Relaxed structures from a DFT study of these cases:
- RuO4 adsorbed on a full inhibitor layer of trimethoxy(propyl)silane (bound by Si(nPr)(OMe)3 → SiC6H15O3* + ½ H2; 1.9 per nm²) on bare Ru(0001)
- the reaction RuO4 → RuO3* + O* at a full inhibitor layer of trimethoxy(propyl)silane (bound by Si(nPr)(OMe)3 → SiC6H15O3* + ½ H2; 1.9 per nm²) on bare Ru(0001)
- RuO4 adsorbed on a full inhibitor layer of trimethoxy(propyl)silane (bound by Si(nPr)(OMe)3 → SiC6H15O3* + ½ H2; 1.9 per nm²), less one molecule per cell, on bare Ru(0001)
- the reaction RuO4 → RuO3* + O* at a full inhibitor layer of trimethoxy(propyl)silane (bound by Si(nPr)(OMe)3 → SiC6H15O3* + ½ H2; 1.9 per nm²), less one molecule per cell, on bare Ru(0001)

They can include metastable forms and reference structures, such as a clean host or a free molecule. Learned potentials proposed many of the starting structures, and made any amorphous part.

A slab (C12H30O10Ru101Si2), relaxed in r2SCAN+rVV10 with the first 50 atoms held:
155
Lattice="13.485 0 0 -6.7425 11.6784 0 0 0 25" pbc="T T F"
Ru 0 1.557 6
Ru 2.697 1.557 6
Ru 5.394 1.557 6
Ru 8.091 1.557 6
Ru 10.788 1.557 6
Ru -1.349 3.893 6
Ru 1.348 3.893 6
Ru 4.045 3.893 6
Ru 6.742 3.893 6
Ru 9.439 3.893 6
Ru -2.697 6.229 6
Ru 0 6.229 6
Ru 2.697 6.229 6
Ru 5.394 6.229 6
Ru 8.091 6.229 6
Ru -4.046 8.564 6
Ru -1.349 8.564 6
Ru 1.348 8.564 6
Ru 4.045 8.564 6
Ru 6.742 8.564 6
Ru -5.394 10.9 6
Ru -2.697 10.9 6
Ru 0 10.9 6
Ru 2.697 10.9 6
Ru 5.394 10.9 6
Ru 1.348 0.779 8.126
Ru 4.045 0.779 8.126
Ru 6.742 0.779 8.126
Ru 9.439 0.779 8.126
Ru 12.136 0.779 8.126
Ru 0 3.114 8.126
Ru 2.697 3.114 8.126
Ru 5.394 3.114 8.126
Ru 8.091 3.114 8.126
Ru 10.788 3.114 8.126
Ru -1.349 5.45 8.126
Ru 1.348 5.45 8.126
Ru 4.045 5.45 8.126
Ru 6.742 5.45 8.126
Ru 9.439 5.45 8.126
Ru -2.697 7.786 8.126
Ru 0 7.786 8.126
Ru 2.697 7.786 8.126
Ru 5.394 7.786 8.126
Ru 8.091 7.786 8.126
Ru -4.046 10.121 8.126
Ru -1.349 10.121 8.126
Ru 1.348 10.121 8.126
Ru 4.045 10.121 8.126
Ru 6.742 10.121 8.126
Ru 2.701 1.561 10.25
Ru 5.401 1.556 10.246
Ru -1.339 3.896 10.245
Ru 6.737 3.901 10.249
Ru -2.697 6.222 10.245
Ru 8.093 6.221 10.215
Ru -4.037 8.571 10.249
Ru -1.346 8.569 10.249
Ru -2.697 10.903 10.247
Ru 5.393 10.906 10.212
Ru -0.003 1.555 10.262
Ru 8.081 1.56 10.257
Ru 10.796 1.559 10.265
Ru 1.346 3.891 10.265
Ru 4.039 3.896 10.262
Ru 9.444 3.898 10.255
Ru 0.003 6.226 10.259
Ru 2.702 6.235 10.252
Ru 5.401 6.22 10.251
Ru 1.347 8.565 10.257
Ru 4.037 8.577 10.257
Ru 6.748 8.572 10.272
Ru -5.412 10.892 10.274
Ru -0.002 10.907 10.25
Ru 2.689 10.91 10.274
Ru 1.411 0.778 12.296
Ru 4.016 0.78 12.286
Ru 6.705 0.805 12.346
Ru 9.42 0.833 12.339
Ru 12.137 0.828 12.33
Ru -0.001 3.073 12.343
Ru 2.715 3.088 12.285
Ru 5.376 3.144 12.303
Ru 8.116 3.138 12.287
Ru 10.796 3.104 12.273
Ru 4.048 5.434 12.29
Ru 9.431 5.434 12.283
Ru -1.373 5.475 12.337
Ru 1.377 5.455 12.342
Ru -2.677 7.804 12.297
Ru -0.007 7.799 12.283
Ru 2.694 7.81 12.276
Ru -4.034 10.137 12.307
Ru -1.384 10.121 12.28
Ru 1.351 10.103 12.337
Ru 3.985 10.102 12.329
Ru 6.742 5.477 12.352
Ru 5.316 7.743 12.353
Ru 8.144 7.794 12.351
Ru 6.796 10.089 12.437
O 5.335 10.937 13.538
O 7.72 6.593 13.898
O 5.302 7.819 14.303
H 5.458 2.826 14.403
H -2.72 7.442 14.391
C 6.472 0.88 14.505
H 8.057 3.213 14.527
C -1.623 5.537 14.49
H -0.168 7.93 14.548
Ru 7.064 8.406 14.491
O 9.389 0.799 14.593
O -0.088 3.149 14.599
O 1.304 5.481 14.599
O 1.323 10.168 14.605
H 5.63 0.199 14.703
H -2.439 4.817 14.666
H 2.125 8.294 14.834
H 3.217 6.164 14.93
H 0.204 1.148 14.966
H 10.61 2.391 15.041
Si 7.985 0.084 15.112
C 6.159 2.265 15.081
Si -0.107 4.748 15.101
C -2.012 6.896 15.076
H 3.278 9.613 15.138
H 1.65 2.155 15.192
H 11.324 0.777 15.295
C 0.568 2.105 15.346
H 2.983 4.434 15.261
C 2.245 9.285 15.281
C 10.421 1.376 15.405
C 7.352 3.156 15.381
C 2.532 5.425 15.355
C -0.857 7.82 15.407
H 7.049 4.182 15.594
H -1.205 8.825 15.652
O 7.66 9.33 15.764
H 5.554 2.164 15.994
H -2.637 6.762 15.97
H 7.931 2.773 16.228
H -0.258 7.432 16.238
H 2.001 9.248 16.344
H 10.097 1.395 16.446
H 0.332 2.206 16.406
H 2.32 5.653 16.399
O 8.183 0.055 16.745
O 0.092 4.712 16.733
H -1.738 3.768 17.128
H 0.08 10.296 17.407
H 6.257 0.298 17.501
C -0.987 4.406 17.606
C 0.388 11.327 17.609
H -1.478 5.325 17.938
H -0.59 3.883 18.477
H 0.751 11.389 18.635

A slab (C12H30O10Ru101Si2), relaxed in r2SCAN+rVV10 with the first 50 atoms held:
155
Lattice="13.485 0 0 -6.7425 11.6784 0 0 0 25" pbc="T T F"
Ru 0 1.557 6
Ru 2.697 1.557 6
Ru 5.394 1.557 6
Ru 8.091 1.557 6
Ru 10.788 1.557 6
Ru -1.349 3.893 6
Ru 1.348 3.893 6
Ru 4.045 3.893 6
Ru 6.742 3.893 6
Ru 9.439 3.893 6
Ru -2.697 6.229 6
Ru 0 6.229 6
Ru 2.697 6.229 6
Ru 5.394 6.229 6
Ru 8.091 6.229 6
Ru -4.046 8.564 6
Ru -1.349 8.564 6
Ru 1.348 8.564 6
Ru 4.045 8.564 6
Ru 6.742 8.564 6
Ru -5.394 10.9 6
Ru -2.697 10.9 6
Ru 0 10.9 6
Ru 2.697 10.9 6
Ru 5.394 10.9 6
Ru 1.348 0.779 8.126
Ru 4.045 0.779 8.126
Ru 6.742 0.779 8.126
Ru 9.439 0.779 8.126
Ru 12.136 0.779 8.126
Ru 0 3.114 8.126
Ru 2.697 3.114 8.126
Ru 5.394 3.114 8.126
Ru 8.091 3.114 8.126
Ru 10.788 3.114 8.126
Ru -1.349 5.45 8.126
Ru 1.348 5.45 8.126
Ru 4.045 5.45 8.126
Ru 6.742 5.45 8.126
Ru 9.439 5.45 8.126
Ru -2.697 7.786 8.126
Ru 0 7.786 8.126
Ru 2.697 7.786 8.126
Ru 5.394 7.786 8.126
Ru 8.091 7.786 8.126
Ru -4.046 10.121 8.126
Ru -1.349 10.121 8.126
Ru 1.348 10.121 8.126
Ru 4.045 10.121 8.126
Ru 6.742 10.121 8.126
Ru 2.68 1.56 10.25
Ru 6.747 3.896 10.232
Ru -2.698 6.231 10.25
Ru 8.088 6.235 10.25
Ru -4.049 8.564 10.247
Ru -1.353 8.569 10.249
Ru 4.035 8.569 10.225
Ru -5.391 10.89 10.246
Ru -2.678 10.907 10.216
Ru 0.009 10.906 10.249
Ru 5.386 10.904 10.243
Ru 0.004 1.557 10.257
Ru 5.401 1.559 10.257
Ru 8.095 1.554 10.257
Ru 10.786 1.565 10.258
Ru -1.344 3.893 10.251
Ru 1.346 3.895 10.264
Ru 4.05 3.891 10.256
Ru 9.442 3.895 10.252
Ru -0.001 6.225 10.253
Ru 2.696 6.237 10.258
Ru 5.396 6.228 10.252
Ru 1.347 8.558 10.264
Ru 6.748 8.567 10.273
Ru 2.685 10.906 10.27
Ru 1.372 0.739 12.337
Ru 4.043 0.809 12.267
Ru 6.726 0.81 12.34
Ru 9.465 0.798 12.343
Ru 12.12 0.781 12.275
Ru 0.003 3.082 12.336
Ru 2.725 3.111 12.279
Ru 5.383 3.145 12.302
Ru 10.773 3.136 12.279
Ru 8.101 3.167 12.286
Ru 4.02 5.429 12.29
Ru 9.461 5.437 12.294
Ru -1.377 5.467 12.341
Ru 1.387 5.456 12.343
Ru -2.727 7.809 12.297
Ru -0.013 7.797 12.281
Ru 2.751 7.789 12.277
Ru -1.348 10.108 12.269
Ru 1.345 10.089 12.345
Ru 4.043 10.096 12.272
Ru 6.757 5.515 12.355
Ru 5.373 7.729 12.367
Ru -3.962 10.162 12.384
Ru 6.653 10.154 12.355
Ru 8.071 7.789 12.49
O 6.682 6.985 13.728
O -4.469 11.305 13.958
O 6.612 10.121 14.302
H 5.499 2.842 14.4
H -2.351 7.67 14.416
C 6.479 0.875 14.496
C -1.482 5.678 14.501
H -0.572 7.658 14.496
Ru -5.126 9.514 14.503
O 9.391 0.745 14.589
O -0.08 3.145 14.588
H 8.088 3.186 14.563
O 1.353 5.462 14.623
O 1.237 10.126 14.604
H 5.633 0.195 14.689
H -2.42 5.205 14.824
H 3.276 6.102 14.941
C -1.482 7.153 14.893
H 1.756 8.168 14.906
H 0.143 1.143 15.022
H 1.651 2.069 15.047
Si 7.975 0.048 15.106
H 11.322 0.176 15.087
H 10.984 1.929 15.106
C 6.175 2.257 15.083
Si -0.062 4.733 15.116
H 3.021 4.369 15.239
H 3.076 9.323 15.202
C 0.592 2.092 15.318
C 2.004 9.144 15.329
C 10.588 0.942 15.359
C 7.381 3.12 15.412
C 2.586 5.365 15.361
H 7.09 4.144 15.652
O -4.517 8.561 15.751
H 5.551 2.154 15.983
H 7.951 2.707 16.251
H 10.352 0.882 16.422
H 0.48 2.26 16.389
H 2.393 5.572 16.414
C -1.59 7.487 16.38
H 1.739 9.178 16.387
H -1.668 8.568 16.517
O 8.179 0.008 16.737
O 0.132 4.646 16.747
H -2.493 7.045 16.802
H -0.719 7.119 16.929
H -1.886 4.67 17.286
H -0.091 10.398 17.352
H 6.325 0.451 17.574
C -0.922 4.283 17.628
C 0.361 11.362 17.609
H -0.994 3.194 17.72
H -0.706 4.702 18.611
H 0.755 11.304 18.623

A slab (C12H30O10Ru101Si2), relaxed in r2SCAN+rVV10 with the first 50 atoms held:
155
Lattice="13.485 0 0 -6.7425 11.6784 0 0 0 25" pbc="T T F"
Ru 0 1.557 6
Ru 2.697 1.557 6
Ru 5.394 1.557 6
Ru 8.091 1.557 6
Ru 10.788 1.557 6
Ru -1.349 3.893 6
Ru 1.348 3.893 6
Ru 4.045 3.893 6
Ru 6.742 3.893 6
Ru 9.439 3.893 6
Ru -2.697 6.229 6
Ru 0 6.229 6
Ru 2.697 6.229 6
Ru 5.394 6.229 6
Ru 8.091 6.229 6
Ru -4.046 8.564 6
Ru -1.349 8.564 6
Ru 1.348 8.564 6
Ru 4.045 8.564 6
Ru 6.742 8.564 6
Ru -5.394 10.9 6
Ru -2.697 10.9 6
Ru 0 10.9 6
Ru 2.697 10.9 6
Ru 5.394 10.9 6
Ru 1.348 0.779 8.126
Ru 4.045 0.779 8.126
Ru 6.742 0.779 8.126
Ru 9.439 0.779 8.126
Ru 12.136 0.779 8.126
Ru 0 3.114 8.126
Ru 2.697 3.114 8.126
Ru 5.394 3.114 8.126
Ru 8.091 3.114 8.126
Ru 10.788 3.114 8.126
Ru -1.349 5.45 8.126
Ru 1.348 5.45 8.126
Ru 4.045 5.45 8.126
Ru 6.742 5.45 8.126
Ru 9.439 5.45 8.126
Ru -2.697 7.786 8.126
Ru 0 7.786 8.126
Ru 2.697 7.786 8.126
Ru 5.394 7.786 8.126
Ru 8.091 7.786 8.126
Ru -4.046 10.121 8.126
Ru -1.349 10.121 8.126
Ru 1.348 10.121 8.126
Ru 4.045 10.121 8.126
Ru 6.742 10.121 8.126
Ru 5.402 1.554 10.243
Ru -1.345 3.893 10.25
Ru -2.694 6.223 10.237
Ru -0.002 6.227 10.25
Ru 5.394 6.231 10.246
Ru 8.088 6.236 10.25
Ru -1.344 8.57 10.249
Ru 4.046 8.565 10.243
Ru -5.396 10.896 10.249
Ru 5.395 10.899 10.244
Ru 0 1.556 10.25
Ru 2.693 1.564 10.257
Ru 8.089 1.554 10.258
Ru 10.788 1.56 10.257
Ru 1.346 3.894 10.266
Ru 4.04 3.894 10.265
Ru 6.741 3.895 10.255
Ru 9.444 3.895 10.252
Ru 2.697 6.228 10.255
Ru -4.053 8.563 10.258
Ru 1.347 8.561 10.26
Ru 6.746 8.562 10.271
Ru -2.697 10.899 10.25
Ru 0.003 10.907 10.25
Ru 2.69 10.904 10.273
Ru 1.377 0.775 12.289
Ru 4.013 0.785 12.288
Ru 6.712 0.805 12.345
Ru 9.465 0.795 12.345
Ru 12.127 0.782 12.273
Ru -0.004 3.093 12.341
Ru 2.721 3.096 12.289
Ru 5.368 3.125 12.311
Ru 8.108 3.146 12.29
Ru 10.773 3.118 12.275
Ru 4.056 5.431 12.29
Ru 6.737 5.416 12.291
Ru 9.422 5.425 12.28
Ru -1.379 5.464 12.338
Ru 1.366 5.463 12.347
Ru -2.682 7.804 12.298
Ru -0.003 7.801 12.273
Ru 2.692 7.79 12.272
Ru -1.371 10.116 12.278
Ru 1.338 10.093 12.339
Ru 4.041 10.128 12.277
Ru -4.005 10.154 12.293
Ru 5.358 7.771 12.354
Ru 8.105 7.773 12.368
Ru 6.731 10.156 12.357
H -2.652 7.511 14.315
O 5.255 7.742 14.312
O 8.149 7.734 14.312
O 6.66 10.252 14.312
H 5.502 2.821 14.443
C 6.502 0.869 14.506
C -1.614 5.59 14.489
O 9.409 0.756 14.591
O -0.088 3.162 14.587
H 8.082 3.204 14.586
O 1.272 5.517 14.624
O 1.271 10.13 14.591
H 5.662 0.183 14.692
H -2.492 4.973 14.738
H -0.949 7.635 14.806
C -1.852 7.024 14.949
H 0.205 1.166 15.001
H 1.684 2.149 15.014
H 3.174 6.229 14.965
H 1.615 8.15 14.979
H 3.08 9.162 15.016
Si 8.001 0.044 15.11
H 11.348 0.234 15.108
H 10.976 1.979 15.102
C 6.189 2.24 15.114
Si -0.127 4.755 15.114
Ru 6.706 8.577 15.105
H 2.976 4.487 15.249
C 0.628 2.129 15.297
C 2.021 9.116 15.29
C 10.597 0.988 15.365
C 7.388 3.112 15.443
C 2.506 5.466 15.373
H 7.086 4.128 15.707
H 5.579 2.117 16.021
H 7.973 2.694 16.269
H 10.355 0.937 16.427
H 0.526 2.277 16.372
H 2.297 5.66 16.425
C -2.379 7.198 16.372
H 1.91 9.247 16.367
H -3.296 6.621 16.513
H -2.614 8.246 16.569
O 0.059 4.686 16.746
O 1.464 11.67 16.74
O 6.696 8.599 16.796
H -1.637 6.865 17.101
H -1.96 4.425 17.227
H -0.072 10.358 17.284
H 6.369 0.396 17.629
C -0.96 4.211 17.616
C 0.395 11.297 17.602
H -0.866 3.131 17.767
H -0.848 4.708 18.58
H 0.801 11.164 18.604

A slab (C12H30O10Ru101Si2), relaxed in r2SCAN+rVV10 with the first 50 atoms held:
155
Lattice="13.485 0 0 -6.7425 11.6784 0 0 0 25" pbc="T T F"
Ru 0 1.557 6
Ru 2.697 1.557 6
Ru 5.394 1.557 6
Ru 8.091 1.557 6
Ru 10.788 1.557 6
Ru -1.349 3.893 6
Ru 1.348 3.893 6
Ru 4.045 3.893 6
Ru 6.742 3.893 6
Ru 9.439 3.893 6
Ru -2.697 6.229 6
Ru 0 6.229 6
Ru 2.697 6.229 6
Ru 5.394 6.229 6
Ru 8.091 6.229 6
Ru -4.046 8.564 6
Ru -1.349 8.564 6
Ru 1.348 8.564 6
Ru 4.045 8.564 6
Ru 6.742 8.564 6
Ru -5.394 10.9 6
Ru -2.697 10.9 6
Ru 0 10.9 6
Ru 2.697 10.9 6
Ru 5.394 10.9 6
Ru 1.348 0.779 8.126
Ru 4.045 0.779 8.126
Ru 6.742 0.779 8.126
Ru 9.439 0.779 8.126
Ru 12.136 0.779 8.126
Ru 0 3.114 8.126
Ru 2.697 3.114 8.126
Ru 5.394 3.114 8.126
Ru 8.091 3.114 8.126
Ru 10.788 3.114 8.126
Ru -1.349 5.45 8.126
Ru 1.348 5.45 8.126
Ru 4.045 5.45 8.126
Ru 6.742 5.45 8.126
Ru 9.439 5.45 8.126
Ru -2.697 7.786 8.126
Ru 0 7.786 8.126
Ru 2.697 7.786 8.126
Ru 5.394 7.786 8.126
Ru 8.091 7.786 8.126
Ru -4.046 10.121 8.126
Ru -1.349 10.121 8.126
Ru 1.348 10.121 8.126
Ru 4.045 10.121 8.126
Ru 6.742 10.121 8.126
Ru 5.399 1.549 10.244
Ru -1.338 3.886 10.244
Ru 9.457 3.895 10.25
Ru -2.683 6.209 10.245
Ru 5.404 6.214 10.245
Ru 8.109 6.222 10.248
Ru -1.338 8.573 10.24
Ru 4.011 8.585 10.186
Ru 6.763 8.563 10.245
Ru -2.695 10.899 10.246
Ru 0.005 10.906 10.25
Ru -0.002 1.55 10.257
Ru 8.092 1.544 10.253
Ru 2.697 1.558 10.252
Ru 10.797 1.554 10.255
Ru 1.349 3.895 10.271
Ru 4.035 3.902 10.269
Ru 6.749 3.901 10.253
Ru 0.004 6.224 10.254
Ru 2.706 6.219 10.273
Ru -4.051 8.555 10.271
Ru 1.342 8.56 10.257
Ru -5.406 10.895 10.264
Ru 2.689 10.91 10.265
Ru 5.404 10.898 10.251
Ru 5.303 7.842 12.245
Ru 12.158 0.735 12.286
Ru 1.362 0.764 12.3
Ru 4.012 0.779 12.288
Ru 6.713 0.805 12.335
Ru 9.482 0.796 12.345
Ru 0.002 3.08 12.343
Ru 2.709 3.082 12.291
Ru 5.375 3.09 12.291
Ru 8.116 3.094 12.28
Ru 10.777 3.122 12.274
Ru 9.506 5.405 12.328
Ru -1.376 5.454 12.342
Ru -2.659 7.818 12.294
Ru -0.002 7.794 12.271
Ru 2.7 7.8 12.272
Ru -4.006 10.142 12.295
Ru -1.371 10.112 12.276
Ru 1.345 10.095 12.337
Ru 4.058 10.12 12.274
Ru 6.686 5.406 12.407
Ru 1.376 5.463 12.356
Ru 4.12 5.468 12.378
Ru 8.111 7.861 12.419
Ru 6.761 10.08 12.421
O 8.196 6.165 13.553
O 7.269 8.78 14.045
O 5.495 5.673 14.058
H -2.626 7.515 14.336
H 5.512 2.919 14.379
C 6.482 0.941 14.489
H 8.148 3.213 14.452
C -1.617 5.58 14.496
Ru 5.857 7.531 14.515
O 9.397 0.75 14.581
O -0.085 3.141 14.592
O 1.264 5.494 14.645
O 1.192 10.178 14.58
H 5.62 0.288 14.695
H -2.502 4.977 14.749
H -0.923 7.615 14.812
H 0.446 1.187 14.93
H 1.546 8.194 14.942
C 6.215 2.342 15.042
C -1.831 7.015 14.964
Si 7.964 0.088 15.098
H 11.386 0.646 15.097
H 1.789 2.343 15.055
H 10.662 2.275 15.136
Si -0.136 4.737 15.117
H 2.989 9.228 15.11
H 3.093 4.637 15.159
H 3.029 6.409 15.189
C 0.732 2.179 15.289
C 7.439 3.199 15.309
C 1.916 9.156 15.302
C 10.495 1.219 15.372
C 2.48 5.5 15.43
H 7.171 4.237 15.504
O 4.801 8.094 15.719
H 5.625 2.276 15.968
H 8.018 2.807 16.153
H 10.267 1.088 16.43
H 0.568 2.26 16.364
C -2.331 7.185 16.398
H 1.731 9.256 16.373
H 2.224 5.48 16.489
H -3.252 6.617 16.551
H -2.547 8.235 16.607
O 8.162 0.05 16.729
O 0.015 4.652 16.754
H -1.582 6.837 17.112
H -2.011 4.4 17.204
H -0.132 10.458 17.322
H 6.318 0.513 17.577
C -1.018 4.135 17.581
C 0.339 11.409 17.597
H -0.951 3.045 17.652
H -0.901 4.556 18.58
H 0.733 11.323 18.609

A slab (C12H30O10Ru101Si2, net moment 0.6 μB), relaxed in r2SCAN+rVV10 with the first 50 atoms held:
155
Lattice="13.485 0 0 -6.7425 11.6784 0 0 0 25" pbc="T T F"
Ru 0 1.557 6
Ru 2.697 1.557 6
Ru 5.394 1.557 6
Ru 8.091 1.557 6
Ru 10.788 1.557 6
Ru -1.349 3.893 6
Ru 1.348 3.893 6
Ru 4.045 3.893 6
Ru 6.742 3.893 6
Ru 9.439 3.893 6
Ru -2.697 6.229 6
Ru 0 6.229 6
Ru 2.697 6.229 6
Ru 5.394 6.229 6
Ru 8.091 6.229 6
Ru -4.046 8.564 6
Ru -1.349 8.564 6
Ru 1.348 8.564 6
Ru 4.045 8.564 6
Ru 6.742 8.564 6
Ru -5.394 10.9 6
Ru -2.697 10.9 6
Ru 0 10.9 6
Ru 2.697 10.9 6
Ru 5.394 10.9 6
Ru 1.348 0.779 8.126
Ru 4.045 0.779 8.126
Ru 6.742 0.779 8.126
Ru 9.439 0.779 8.126
Ru 12.136 0.779 8.126
Ru 0 3.114 8.126
Ru 2.697 3.114 8.126
Ru 5.394 3.114 8.126
Ru 8.091 3.114 8.126
Ru 10.788 3.114 8.126
Ru -1.349 5.45 8.126
Ru 1.348 5.45 8.126
Ru 4.045 5.45 8.126
Ru 6.742 5.45 8.126
Ru 9.439 5.45 8.126
Ru -2.697 7.786 8.126
Ru 0 7.786 8.126
Ru 2.697 7.786 8.126
Ru 5.394 7.786 8.126
Ru 8.091 7.786 8.126
Ru -4.046 10.121 8.126
Ru -1.349 10.121 8.126
Ru 1.348 10.121 8.126
Ru 4.045 10.121 8.126
Ru 6.742 10.121 8.126
Ru 5.399 1.548 10.245
Ru -1.339 3.886 10.244
Ru 9.457 3.895 10.249
Ru -2.684 6.209 10.244
Ru 5.403 6.211 10.241
Ru 8.108 6.223 10.248
Ru -1.338 8.574 10.24
Ru 4.01 8.585 10.191
Ru 6.766 8.566 10.242
Ru -2.695 10.899 10.246
Ru 5.404 10.9 10.249
Ru 8.092 1.544 10.253
Ru -0.002 1.551 10.257
Ru 2.698 1.558 10.253
Ru 10.796 1.555 10.256
Ru 1.348 3.894 10.271
Ru 4.034 3.903 10.269
Ru 6.748 3.902 10.254
Ru 0.003 6.224 10.254
Ru 2.704 6.218 10.271
Ru -4.052 8.555 10.271
Ru 1.342 8.56 10.258
Ru -5.407 10.895 10.264
Ru 0.005 10.906 10.25
Ru 2.689 10.91 10.266
Ru 5.304 7.842 12.236
Ru 12.158 0.735 12.285
Ru 1.362 0.766 12.3
Ru 4.012 0.779 12.288
Ru 6.712 0.804 12.335
Ru 9.481 0.796 12.345
Ru 0.001 3.082 12.343
Ru 2.708 3.081 12.291
Ru 5.374 3.091 12.292
Ru 8.116 3.095 12.28
Ru 10.777 3.123 12.274
Ru 9.501 5.409 12.328
Ru -1.378 5.454 12.342
Ru -2.659 7.818 12.294
Ru -0.002 7.795 12.271
Ru 2.702 7.799 12.27
Ru -4.007 10.142 12.295
Ru -1.371 10.112 12.277
Ru 1.346 10.094 12.339
Ru 4.06 10.12 12.273
Ru 6.684 5.407 12.409
Ru 1.375 5.463 12.355
Ru 4.12 5.472 12.375
Ru 8.11 7.862 12.422
Ru 6.757 10.078 12.418
O 8.193 6.167 13.561
O 7.263 8.795 14.042
O 5.477 5.672 14.054
H -2.63 7.515 14.327
H 5.511 2.919 14.37
C 6.481 0.94 14.489
H 8.153 3.202 14.45
C -1.621 5.581 14.496
Ru 5.877 7.52 14.54
O 9.395 0.754 14.582
O -0.088 3.145 14.593
O 1.26 5.499 14.643
O 1.194 10.178 14.585
H 5.619 0.288 14.696
H -2.506 4.975 14.747
H -0.932 7.616 14.821
H 0.428 1.188 14.934
H 1.558 8.195 14.941
C 6.214 2.343 15.035
C -1.841 7.014 14.963
Si 7.963 0.09 15.1
H 11.382 0.621 15.095
H 1.779 2.334 15.063
H 10.682 2.259 15.14
Si -0.139 4.741 15.117
H 2.987 9.24 15.14
H 3.07 4.624 15.196
H 3.044 6.395 15.152
C 0.72 2.178 15.293
C 7.438 3.201 15.302
C 1.913 9.158 15.314
C 10.5 1.205 15.374
C 2.475 5.51 15.43
H 7.17 4.242 15.483
O 4.826 8.082 15.745
H 5.621 2.282 15.96
H 8.01 2.817 16.153
H 10.271 1.074 16.431
H 0.553 2.261 16.367
C -2.359 7.183 16.39
H 1.705 9.25 16.381
H 2.217 5.539 16.487
H -3.28 6.612 16.531
H -2.581 8.233 16.596
O 8.159 0.054 16.731
O 0.016 4.66 16.754
H -1.618 6.838 17.114
H -2.009 4.403 17.206
H -0.136 10.466 17.325
H 6.313 0.522 17.571
C -1.014 4.151 17.588
C 0.334 11.417 17.597
H -0.942 3.062 17.677
H -0.902 4.588 18.58
H 0.725 11.336 18.61
